Computed properties of Ag3Au3TaNbS8 (C222)

This crystal was built from Ag6TaNbS8 (P-4m2; itself a constructed crystal) by replacing 50% of the Ag by Au in an ordered pattern.

We optimised the atoms and lattice with plane-wave r2SCAN in our DFT code, keeping the symmetry. We then ran the hybrid HSE06 (VASP) on the result. For comparison we relaxed it with PBEsol (our DFT code).

Computing times, on virtual CPUs of a shared AMD EPYC server
Method | k-points | One run
r2SCAN (our DFT code) | 3×3×4 | 86 s on 1 CPU
PBEsol (our DFT code) | 3×3×4 | 46 s on 1 CPU
r2SCAN+D3(BJ) (our DFT code) | 3×3×4 | 61 s on 1 CPU
r2SCAN-L (VASP) | 3×3×4 | not given
HSE06 (VASP) | 2×2×2 | not given
DD-r2SCANH (VASP) | 2×2×2 | not given
One run is the wall time to compute the 16-atom cell from scratch, at fixed geometry with those k-points, plus any analysis of its bands, orbitals and charges, which differs between methods. One run of DD-r2SCANH (VASP) leaves out the run for its permittivity.

The formation energy's elemental references include the S8 molecule.

data_Ag3Au3TaNbS8
_symmetry_space_group_name_H-M 'C222'
_symmetry_Int_Tables_number 21
_cell_length_a 11.787
_cell_length_b 12.198
_cell_length_c 5.985
_cell_angle_alpha 90
_cell_angle_beta 90
_cell_angle_gamma 90
loop_
_atom_site_label
_atom_site_fract_x
_atom_site_fract_y
_atom_site_fract_z
S1 0.1146 0.1122 0.7257
S2 0.3863 0.1116 0.2732
Nb1 0 0 0.5
Ag1 0 0 0
Au1 0 0.5 0
Au2 0.2486 0 0.5
Ag2 0 0.249 0.5
Ta1 0 0.5 0.5

Property | r2SCAN | HSE06 | PBEsol
Band gap (eV) | 1.20 | 1.93 | 0.91
Formation energy (eV/atom) | −0.500 | n/a | −0.425
Volume per atom (Å³) | 26.89 | n/a | 25.64
Bulk modulus (GPa) | n/a | n/a | 35
Harmonic-mean electron mass (m_e) | 0.375 | n/a | 0.339
Harmonic-mean hole mass (m_e) | 0.62 | n/a | 0.58

In r2SCAN the gap is indirect; the valence edge is mainly S p and Au d; the conduction edge is mainly Au s, Ag s and S s. Local-orbital BLYP in the program SIESTA disagrees on the volume per atom, giving 30.84 Å³.

At 0 K, r2SCAN finds a vibration that is very soft or unstable.